Relaxed structures: amorphous Sb26Ge18S47Te9

A learned potential made each cell by melting and quenching, and DFT then relaxed it at 0 K.

A cell of the glass, with its volume free (18 Ge, 47 S, 26 Sb and 9 Te atoms), relaxed in r2SCAN+rVV10:
100
Lattice="14.1471 0 0 0 14.1471 0 0 0 14.1471" pbc="T T T"
Ge 0.746 12.718 0.088
Te 3.124 4.793 0.529
S 8.084 4.802 0.54
S 1.1 8.852 0.508
S 12.93 13.613 0.689
Ge 0.539 3.424 0.839
Te 10.947 2.646 0.883
S 4.367 10.137 1.403
Ge 7.888 10.046 1.529
S 10.148 10.07 1.479
Sb 8.903 0.831 1.553
Ge 2.195 10.139 1.884
S 13.504 5.038 1.965
S 7.338 7.958 2.112
S 1.559 12.248 2.157
Sb 5.011 12.416 2.32
S 5.468 1.674 2.442
Sb 1.773 6.648 2.619
Te 1.671 1.619 2.747
S 7.311 11.591 2.998
Sb 10.377 6.921 3.107
Sb 7.51 2.542 3.502
Sb 3.824 3.243 3.514
S 10.322 4.565 3.802
Sb 4.168 7.978 3.848
S 1.943 9.148 3.917
S 13.059 0.12 4.226
Ge 12.982 4.684 4.273
S 12.671 7.162 4.322
S 1.59 5.193 4.694
S 7.346 0.473 4.964
Sb 4.273 11.332 4.957
S 9.11 7.554 5.092
Ge 0.728 1.132 5.306
S 10.26 12.456 5.413
S 3.954 2.015 5.679
Ge 9.038 5.264 5.755
Te 13.734 10.667 5.751
S 10.543 2.067 5.904
S 5.183 5.491 5.945
Ge 12.56 12.886 5.856
Ge 9.213 0.344 6.083
Sb 3.016 6.718 6.165
Sb 2.162 12.83 6.25
Sb 11.822 7.984 6.603
Ge 4.655 3.647 7.045
S 13.671 3.232 7.149
S 7.767 10.302 7.108
S 10.842 5.739 7.347
Sb 5.792 11.826 7.355
Ge 9.427 11.716 7.462
Ge 12.025 1.833 7.657
S 12.74 13.858 7.87
Ge 3.644 0.168 8.009
Te 6.876 2.888 8.069
Te 14.12 7.378 8.138
Te 4.056 9.747 8.122
S 8.864 13.774 8.165
S 2.932 4.173 8.426
Ge 1.758 11.209 8.52
S 10.931 10.734 8.722
Sb 12.692 4.875 8.904
S 7.687 7.035 8.92
Ge 2.782 2.08 9.276
S 11.132 2.515 9.522
Sb 5.881 0.703 9.57
Sb 5.391 6.833 9.766
S 3.062 12.931 9.858
Sb 8.337 4.95 10.205
S 0.792 1.737 10.267
Sb 9.231 9.729 10.325
S 11.081 6.74 10.642
S 7.838 11.833 10.579
S 4.277 1.94 10.974
S 13.827 12.571 11.034
S 2.411 7.035 11.138
Ge 1.419 13.908 11.136
S 6.177 5.097 11.444
S 5.646 8.672 11.364
Sb 10.582 0.02 11.454
Te 8.537 1.986 11.518
Sb 13.086 7.493 11.767
S 2.664 10.49 11.776
Sb 2.352 4.718 11.911
S 11.02 10.242 11.999
Te 13.68 4.718 12.235
Sb 0.368 10.611 12.649
Sb 9.873 5.328 12.726
S 8.768 7.625 12.787
Sb 3.609 8.461 12.799
Ge 7.769 12.304 12.759
S 6.038 13.626 13.132
S 2.139 0.059 13.244
Sb 12.577 1.267 13.206
S 9.725 13.02 13.514
S 7.145 10.307 13.598
Ge 10.464 8.941 13.72
Sb 6.89 1.756 13.78
Sb 6.747 6.722 14.102
S 12.134 7.58 14.117

A cell of the glass, with its volume free (18 Ge, 47 S, 26 Sb and 9 Te atoms), relaxed in r2SCAN+rVV10:
100
Lattice="14.1823 0 0 0 14.1823 0 0 0 14.1823" pbc="T T T"
Ge 6.239 5.389 0.178
S 10.62 2.402 0.44
Sb 11.174 7.741 0.497
Te 3.268 13.759 0.731
Ge 12.632 1.426 0.823
Sb 10.286 11.82 0.818
S 1.788 6.849 0.927
Sb 1.57 11.482 0.892
Ge 5.924 2.061 1.022
S 6.434 7.443 1.046
Ge 12.701 13.071 1.105
S 1.653 3.096 1.236
S 12.811 5.024 1.444
S 7.247 3.934 1.506
Ge 2.893 4.981 1.494
S 7.623 0.438 1.743
S 13.077 8.525 1.907
Ge 13.789 3.118 2.31
Ge 14.165 6.607 2.257
S 6.847 10.759 2.867
S 9.436 8.503 2.99
Sb 2.391 0.88 3.079
Sb 7.607 6.818 3.144
Te 0.112 12.526 3.153
Sb 5.61 13.516 3.221
S 10.791 0.192 3.291
S 4.816 1.786 3.299
S 4.019 5.07 3.332
S 3.379 10.197 3.435
Sb 10.571 4.277 3.457
Ge 8.718 0.915 3.683
Sb 9.072 10.79 4.084
S 0.564 6.028 4.278
Ge 5.452 9.824 4.29
S 8.662 2.983 4.495
Ge 2.893 6.849 4.456
S 6.029 7.773 4.831
Sb 12.94 3.256 4.919
S 3.455 13.592 4.994
Sb 14.129 9.406 5.197
Ge 3.117 11.415 5.303
Sb 12.133 0.599 5.373
Te 10.54 6.41 5.376
Te 7.465 13.705 5.446
S 11.989 10.598 5.476
S 2.155 2.494 5.858
Sb 5.508 4.828 6.315
S 5.083 10.845 6.262
S 8.648 10.075 6.354
S 3.29 5.814 6.565
S 1.337 11.045 6.57
Ge 10.766 9.096 6.824
Ge 9.841 1.042 6.856
Sb 4.541 2.094 6.988
S 13.855 7.798 7.015
Sb 9.09 3.554 7.547
Sb 11.538 5.039 7.679
Sb 1.433 3.73 7.775
Sb 12.778 12.467 8.253
S 6.533 1.285 8.639
S 14.113 1.738 8.714
S 2.95 13.568 8.685
Te 6.578 5.845 8.775
Te 3.177 8.185 8.945
S 3.479 3.047 9.009
Sb 5.971 8.967 9.062
Sb 8.528 12.574 9.064
Te 10.867 0.216 9.186
S 10.54 6.843 9.169
Sb 13.648 8.617 9.343
Te 11.25 10.39 9.363
S 5.89 11.635 9.457
Ge 1.203 0.309 9.776
Sb 1.622 10.504 9.866
S 9.168 3.313 10.042
Ge 7.081 2.473 10.4
S 13.99 12.795 10.401
S 1.113 5.843 10.755
Sb 4.214 13.927 10.774
Sb 5.324 4.469 10.909
S 12.325 4.163 10.962
Sb 10.549 5.804 11.379
S 6.121 8.825 11.536
Ge 5.735 11.023 11.606
Ge 8.243 13.356 11.578
S 2.192 0.858 11.685
Sb 2.675 7.475 11.7
S 1.136 9.376 12.082
S 3.689 11.775 12.085
Sb 11.2 1.966 12.229
S 7.464 1.221 12.261
S 7.148 5.48 12.337
S 12.429 7.217 12.505
Te 10.713 13.085 12.502
Ge 13.919 5.144 12.565
S 13.529 1.679 12.938
S 7.169 11.974 13.012
S 10.935 9.915 13.589
S 13.969 12.275 13.611
S 4.162 4.638 13.873

A cell of the glass, with its volume free (18 Ge, 47 S, 26 Sb and 9 Te atoms), relaxed in r2SCAN+rVV10:
100
Lattice="14.2723 0 0 0 14.2723 0 0 0 14.2723" pbc="T T T"
S 0.513 9.447 0.093
Te 2.232 14.211 0.38
Ge 4.565 0.968 0.54
S 6.161 9.525 0.472
Sb 3.692 9.198 0.631
Te 11.027 8.771 1.075
Sb 13.768 1.796 1.179
S 7.543 5.717 1.155
Te 6.298 13.317 1.179
Sb 11.098 2.854 1.459
Sb 0.14 6.064 1.715
Te 13.287 12.535 1.89
Ge 2.799 3.706 1.989
Ge 9.811 6.405 2.106
S 3.689 5.778 2.203
S 4.664 2.401 2.265
S 3.263 10.689 2.608
S 9.563 11.836 2.72
Sb 12.075 5.031 3.093
Ge 4.98 11.988 3.109
Ge 11.476 12.465 3.722
S 8.813 7.408 3.994
Te 1.326 3.241 4.111
Sb 5.187 5.277 4.098
S 6.533 10.771 4.144
S 9.081 3.627 4.35
S 7.447 0.075 4.425
Ge 8.228 12.245 4.483
S 3.944 13.368 4.53
S 11.081 0.14 4.669
Sb 0.328 10.937 4.751
S 4.868 7.611 4.919
Te 13.885 7.122 5.057
S 12.159 10.871 5.168
Ge 8.863 5.64 5.285
S 0.521 13.334 5.264
Sb 11.311 3.397 5.484
Ge 5.678 14.09 5.777
Sb 3.094 4.325 5.955
Ge 11.619 7.844 6.347
S 9.222 11.758 6.351
S 5.279 1.763 6.663
S 10.665 5.528 6.654
S 7.224 5.506 6.804
Ge 6.044 7.4 6.789
Ge 10.741 13.537 6.863
Sb 1.56 6.61 7.009
S 0.821 10.13 7.006
Sb 4.951 10.621 7.139
S 7.101 9.287 7.213
S 9.139 1.064 7.338
Ge 2.943 1.556 7.331
Ge 0.367 13.303 7.537
S 13.872 1.23 7.554
S 6.068 12.75 7.56
S 0.324 4.667 7.99
Sb 13.269 11.083 8.385
S 4.743 6.803 8.524
S 12.424 7.845 8.538
Sb 2.757 13.29 8.668
S 11.64 3.509 8.895
Ge 10.116 1.873 9.089
Sb 10.099 8.04 9.283
S 10.061 10.502 9.379
Ge 13.071 1.882 9.499
Te 3.703 2.973 9.52
S 4.443 10.399 9.585
Ge 5.084 8.344 10.112
S 11.466 0.415 10.233
Sb 1.434 4.6 10.151
Te 0.68 9.935 10.402
S 8.635 2.785 10.524
Sb 7.918 10.883 10.468
S 1.139 13.763 10.548
Sb 6.192 0.93 10.577
S 7.262 8.488 10.768
S 14.264 2.825 11.154
S 4.469 13.646 11.492
S 10.835 7.701 11.624
S 3.861 7.459 11.714
Sb 2.547 0.963 11.873
S 7.294 5.507 11.892
S 7.905 13.904 11.907
Sb 9.516 1.444 12.417
S 12.154 11.541 12.421
Sb 0.314 11.418 12.729
S 8.872 10.826 12.791
Ge 5.675 2.257 12.922
S 4.315 4.045 13.063
Sb 9.029 8.394 13.162
S 3.412 10.927 13.219
Sb 5.797 11.432 13.202
S 13.201 0.646 13.316
Te 10.956 4.426 13.391
Sb 5.446 6.231 13.413
Ge 8.369 4.719 13.671
Sb 13.207 7.645 13.818
S 7.726 2.509 14.02
Sb 11.547 13.232 14.066
Sb 1.028 3.965 14.241

A cell of the glass, with its volume free (18 Ge, 47 S, 26 Sb and 9 Te atoms), relaxed in r2SCAN+rVV10:
100
Lattice="14.0066 0 0 0 14.0066 0 0 0 14.0066" pbc="T T T"
S 9.886 7.796 0.153
Sb 9.254 11.168 0.254
Ge 4.88 5.491 0.416
S 2.037 2.43 0.657
S 11.419 3.52 0.999
Sb 4.732 1.107 1.051
S 6.966 6.08 1.171
S 0.128 5.448 1.44
Te 11.484 13.72 1.355
S 8.12 2.268 1.484
S 7.418 9.738 1.503
Sb 3.089 8.572 1.708
Ge 10.237 1.962 2.002
Sb 0.123 8.174 1.969
Sb 7.025 13.567 1.999
Sb 5.434 11.126 2.24
Te 0.851 11.136 2.259
Sb 3.243 4.693 2.41
Sb 0.174 0.285 2.516
Ge 12.386 4.545 2.843
S 5.347 3.535 3.136
S 11.168 10.464 3.317
Te 3.469 13.867 3.392
S 3.829 6.878 3.475
S 13.748 2.55 3.591
S 9.025 5.195 3.674
Sb 10.389 8.22 4.065
Sb 9.234 11.798 4.103
S 10.312 1.739 4.276
Sb 6.567 5.217 4.545
Ge 1.759 3.145 4.715
S 13.379 13.604 4.724
S 0.111 8.057 4.815
Sb 5.689 0.991 4.884
Sb 0.107 11.258 4.946
Sb 7.836 9.4 4.961
Ge 9.483 3.636 5.162
S 0.1 4.661 5.635
Sb 3.398 9.139 5.758
S 7.445 3.475 6.083
Sb 2.805 11.978 6.077
S 6.628 13.001 6.142
Sb 1.465 6.757 6.338
S 1.787 1.412 6.352
Te 4.108 4.448 6.745
Te 10.418 12.191 6.682
Sb 12.864 2.77 6.807
Te 11.103 8.18 6.809
S 10.766 4.157 6.935
Sb 4.05 1.65 7.248
Sb 8.454 0.228 7.387
S 6.875 7.161 7.431
Sb 9.005 9.839 7.613
Ge 5.119 8.58 7.791
S 2.305 10.164 7.794
Ge 13.898 9.893 8.188
Te 0.224 7.278 8.807
S 5.749 10.467 8.814
Sb 5.698 5.511 8.906
S 13.593 3.634 8.974
S 10.867 1.016 9.147
S 7.435 2.634 9.182
S 4.044 7.301 9.313
S 0.075 13.871 9.276
S 7.85 13.213 9.56
S 11.334 11.712 9.725
Sb 9.76 3.101 9.927
S 3.353 12.763 10.131
Ge 0.307 1.899 10.177
Ge 4.203 10.67 10.468
S 11.5 8.371 10.638
S 0.453 10.514 10.567
Ge 1.231 12.667 10.809
Ge 10.106 13.463 10.762
Ge 7.028 1.101 10.939
S 2.427 2.172 10.859
Te 8.349 6.104 11.121
Ge 10.972 10.366 11.428
Sb 2.298 8.995 11.458
S 8.8 10.394 11.921
S 9.127 1.965 12.091
S 13.296 2.319 12.142
Ge 10.527 7.026 12.148
S 5.74 10.776 12.114
S 1.527 5.209 12.207
S 11.895 5.264 12.256
Ge 12.367 13.378 12.585
Ge 1.385 3.001 12.696
Te 5.589 3.631 12.669
S 0.724 13.275 12.86
S 12.091 11.062 13.215
Ge 13.763 6.024 13.271
S 13.792 8.208 13.344
S 4.01 13.669 13.261
Sb 7.415 7.937 13.524
S 2.462 10.409 13.518
Sb 8.309 3.999 13.56
S 4.15 7.483 13.638
S 7.796 13.06 13.728
Ge 4.468 11.537 13.762

A cell of the glass, with its volume free (18 Ge, 47 S, 26 Sb and 9 Te atoms), relaxed in r2SCAN+rVV10:
100
Lattice="14.2153 0 0 0 14.2153 0 0 0 14.2153" pbc="T T T"
Ge 6.671 5.419 0.223
Sb 10.597 0.108 0.25
Ge 12.84 8.796 0.62
S 10.887 9.8 0.857
Te 3.604 10.057 1.016
Ge 0.172 5.639 1.208
S 0.023 10.395 1.352
S 5.025 6.433 1.635
Sb 6.232 13.127 1.7
Sb 4.153 2.347 1.809
S 9.643 2.996 1.77
Te 0.075 1.08 1.856
S 6.423 1.338 1.881
Te 9.007 12.584 1.882
S 9.469 6.346 2.13
S 12.982 7.149 2.143
Ge 5.297 8.522 2.212
S 7.349 9.407 2.212
Sb 2.577 14.123 2.437
Ge 7.996 4.525 2.543
S 1.62 4.681 2.65
Ge 1.61 9.552 2.766
Ge 8.656 7.954 3.394
S 12.617 4.351 3.576
Ge 10.762 3.151 3.659
Sb 0.381 2.954 3.954
S 4.471 3.201 4.105
S 1.617 11.298 4.15
S 4.367 8.866 4.309
S 10.323 9.078 4.291
Sb 0.811 7.392 4.526
Ge 3.897 11.555 4.539
S 11.142 1.218 4.65
Sb 8.716 0.654 4.847
S 9.367 4.513 4.841
S 2.424 0.22 4.897
S 7.305 6.964 4.946
S 7.271 10.652 5.402
Ge 4.151 1.518 5.471
Ge 6.162 8.745 5.665
S 13.935 9.258 5.652
S 5.826 14.213 5.791
S 2.626 7.175 6.293
Sb 8.145 3.095 6.448
Sb 9.79 8.335 6.64
S 11.507 6.54 6.673
S 0.326 4.509 6.921
S 3.576 11.459 6.903
Te 9.539 13.081 6.864
S 4.064 2.709 7.348
Ge 12.875 8.178 7.272
Ge 7.43 11.656 7.433
Ge 5.223 12.768 7.522
S 5.537 8.501 7.764
Ge 1.423 6.19 7.857
S 11.424 9.74 7.899
Te 13.887 0.817 8.047
Te 10.356 3.123 8.168
Sb 6.016 1.714 8.519
Sb 6.072 6.205 8.535
S 8.51 6.623 8.917
Sb 13.627 3.457 9.026
S 14.194 7.534 8.976
S 8.325 10.442 9.066
S 4.764 13.988 9.342
S 2.768 5.553 9.532
Sb 10.999 0.195 9.639
Sb 2.183 3.139 9.949
Te 14.066 11.352 9.885
Sb 1.265 13.816 10.201
S 5.501 3.387 10.287
Sb 9.034 4.636 10.323
Sb 3.153 9.225 10.307
S 8.515 14.186 10.308
S 4.894 10.995 10.396
Ge 6.763 9.772 10.59
Ge 5.976 7.41 10.956
Sb 11.427 11.698 10.954
Sb 10.952 8.035 11.394
S 10.988 5.508 11.499
Te 11.904 1.91 11.742
S 4.124 7.847 12.103
S 1.793 3.377 12.333
Sb 0.29 5.325 12.288
Sb 1.384 10.506 12.329
Ge 5.78 2.75 12.439
S 7.449 6.547 12.397
S 13.087 8.201 12.634
Sb 8.248 0.114 12.674
Sb 14.201 0.423 12.654
S 2.431 12.634 12.72
Te 7.951 10.686 12.751
S 4.408 1.067 12.956
S 7.931 2.545 12.96
Sb 5.589 13.085 12.972
S 4.837 4.483 13.401
Sb 12.531 12.395 13.463
Sb 9.262 8.346 13.793
S 1.575 6.609 13.999
S 13.119 4.383 14.122

A cell of the glass, with its volume free (18 Ge, 47 S, 26 Sb and 9 Te atoms), relaxed in r2SCAN+rVV10:
100
Lattice="14.2063 0 0 0 14.2063 0 0 0 14.2063" pbc="T T T"
S 0.202 3.498 -0.001
S 11.196 2.436 0.145
S 13.917 14.203 0.099
Sb 4.43 13.118 0.662
Sb 10.811 9.793 0.94
Te 7.565 10.251 0.948
Ge 13.167 1.933 0.995
Sb 2.337 10.969 1.005
S 6.643 1.64 1.239
Sb 12.169 5.694 1.345
Sb 3.441 5.839 1.349
S 5.86 6.338 1.256
Sb 7.948 13.162 1.265
Sb 9.383 4.958 1.467
S 3.182 0.651 1.895
Te 10.677 13.287 1.947
S 0.085 8.638 2.334
Te 3.895 9.346 2.75
Ge 5.005 1.603 2.762
S 1.358 12.164 2.926
Sb 11.963 7.965 3.047
S 13.295 1.965 3.185
S 8.782 6.572 3.31
S 5.471 12.269 3.393
Ge 12.456 4.076 3.487
Te 4.972 3.991 3.706
S 1.443 4.413 3.776
Ge 13.92 10.602 3.901
S 8.089 0.633 4.138
S 10.354 3.367 4.053
Ge 1.466 7.649 4.065
Ge 5.934 0.001 4.418
Sb 3.348 11.419 4.612
Ge 9.43 5.192 4.934
Sb 13.911 5.464 5.235
S 2.347 1.057 5.274
S 5.897 7.047 5.272
S 11.319 13.423 5.263
S 1.161 9.528 5.495
Sb 2.79 3.519 5.553
S 8.352 11.543 5.708
Ge 9.146 13.621 5.662
S 10.902 6.438 6.088
S 5.259 10.085 6.19
S 7.948 4.205 6.257
S 0.324 12.639 6.275
Sb 3.621 6.649 6.496
S 5.544 13.863 6.627
S 11.891 10.201 6.674
Ge 6.493 11.831 6.896
Te 13.125 2.226 6.981
Ge 6.808 5.995 6.972
Ge 11.498 0.244 7.267
Sb 1.192 0.513 7.388
S 9.285 0.633 7.537
Sb 13.232 8.273 7.557
Sb 3.383 9.296 7.795
Ge 13.209 11.597 7.786
S 5.002 5.395 8.133
Ge 10.197 6.195 8.224
S 8.166 7.171 8.341
S 1.65 6.663 8.476
S 10.719 4.104 8.809
S 12.015 13.072 8.941
S 7.286 11.499 8.951
Sb 0.22 4.848 9.266
S 11.618 7.479 9.358
S 3.841 12.344 9.441
Te 0.139 10.023 9.483
Te 2.39 2.941 9.614
S 4.915 8.762 9.643
S 7.311 3.417 9.663
Ge 5.44 10.895 10.034
Sb 9.508 2.357 10.191
S 0.644 13.472 10.685
S 12.961 2.215 11.003
S 7.565 0.089 11.127
Ge 8.389 5.373 11.09
Sb 5.855 1.909 11.177
S 9.044 9.272 11.445
Sb 2.979 5.468 11.488
S 0.472 5.686 11.613
Sb 2.538 12.209 11.551
Sb 0.987 1.477 11.827
S 6.06 5.62 11.776
S 5.747 10.943 12.239
S 10.781 13.692 12.204
S 9.296 3.536 12.302
Ge 8.007 10.857 12.646
Sb 12.44 3.951 12.71
S 3.593 14.115 12.66
Ge 8.669 13.269 12.826
Sb 10.575 7.995 12.906
Sb 6.021 7.585 13.334
Te 3.097 7.824 13.337
Sb 6.245 3.56 13.597
Te 13.089 10.669 13.623
Sb 3.381 3.565 13.705
S 8.743 6.564 13.812
Ge 12.017 13.002 13.962
